Relaxed crystal structures

TaNb3In2C2 (P3m1), relaxed in r2SCAN+rVV10:
{"group": "P3m1", "cell": {"a": 3.162, "c": 14.415}, "sites": [["Ta", "1a", 0, 0, 0], ["Nb", "1a", 0, 0, 0.333], ["Nb", "1b", "1/3", "2/3", 0.4996], ["Nb", "1b", "1/3", "2/3", 0.834], ["In", "1a", 0, 0, 0.6668], ["In", "1b", "1/3", "2/3", 0.1666], ["C", "1c", "2/3", "1/3", 0.4164], ["C", "1c", "2/3", "1/3", 0.9183]]}

Ti3TaIn2C2 (P3m1), relaxed in r2SCAN+rVV10:
{"group": "P3m1", "cell": {"a": 3.116, "c": 14.219}, "sites": [["Ti", "1a", 0, 0, 0], ["Ti", "1a", 0, 0, 0.3386], ["Ti", "1b", "1/3", "2/3", 0.4956], ["Ta", "1b", "1/3", "2/3", 0.8344], ["In", "1a", 0, 0, 0.6632], ["In", "1b", "1/3", "2/3", 0.1694], ["C", "1c", "2/3", "1/3", 0.4169], ["C", "1c", "2/3", "1/3", 0.922]]}

Hf3TaAl2C2 (P3m1), relaxed in r2SCAN+rVV10:
{"group": "P3m1", "cell": {"a": 3.199, "c": 14.232}, "sites": [["Hf", "1a", 0, 0, 0], ["Hf", "1a", 0, 0, 0.3288], ["Hf", "1b", "1/3", "2/3", 0.5074], ["Ta", "1b", "1/3", "2/3", 0.8251], ["Al", "1a", 0, 0, 0.6705], ["Al", "1b", "1/3", "2/3", 0.1644], ["C", "1c", "2/3", "1/3", 0.4174], ["C", "1c", "2/3", "1/3", 0.9094]]}

Ti3NbPb2C2 (P3m1), relaxed in r2SCAN+rVV10:
{"group": "P3m1", "cell": {"a": 3.209, "c": 14.004}, "sites": [["Ti", "1a", 0, 0, 0], ["Ti", "1a", 0, 0, 0.3406], ["Ti", "1b", "1/3", "2/3", 0.4946], ["Nb", "1b", "1/3", "2/3", 0.8383], ["Pb", "1a", 0, 0, 0.6648], ["Pb", "1b", "1/3", "2/3", 0.1704], ["C", "1c", "2/3", "1/3", 0.4174], ["C", "1c", "2/3", "1/3", 0.9253]]}

Ti3TaAl2C2 (P3m1), relaxed in r2SCAN+rVV10:
{"group": "P3m1", "cell": {"a": 3.047, "c": 13.774}, "sites": [["Ti", "1a", 0, 0, 0], ["Ti", "1a", 0, 0, 0.3297], ["Ti", "1b", "1/3", "2/3", 0.4971], ["Ta", "1b", "1/3", "2/3", 0.8243], ["Al", "1a", 0, 0, 0.6601], ["Al", "1b", "1/3", "2/3", 0.1649], ["C", "1c", "2/3", "1/3", 0.4129], ["C", "1c", "2/3", "1/3", 0.9173]]}

Ti3NbTl2C2 (P3m1), relaxed in r2SCAN+rVV10:
{"group": "P3m1", "cell": {"a": 3.151, "c": 14.206}, "sites": [["Ti", "1a", 0, 0, 0], ["Ti", "1a", 0, 0, 0.3396], ["Ti", "1b", "1/3", "2/3", 0.4945], ["Nb", "1b", "1/3", "2/3", 0.8366], ["Tl", "1a", 0, 0, 0.6629], ["Tl", "1b", "1/3", "2/3", 0.17], ["C", "1c", "2/3", "1/3", 0.417], ["C", "1c", "2/3", "1/3", 0.9243]]}

Ti3NbSn2C2 (P3m1), relaxed in r2SCAN+rVV10:
{"group": "P3m1", "cell": {"a": 3.161, "c": 13.81}, "sites": [["Ti", "1a", 0, 0, 0], ["Ti", "1a", 0, 0, 0.3335], ["Ti", "1b", "1/3", "2/3", 0.4943], ["Nb", "1b", "1/3", "2/3", 0.8306], ["Sn", "1a", 0, 0, 0.6608], ["Sn", "1b", "1/3", "2/3", 0.1667], ["C", "1c", "2/3", "1/3", 0.4137], ["C", "1c", "2/3", "1/3", 0.9212]]}
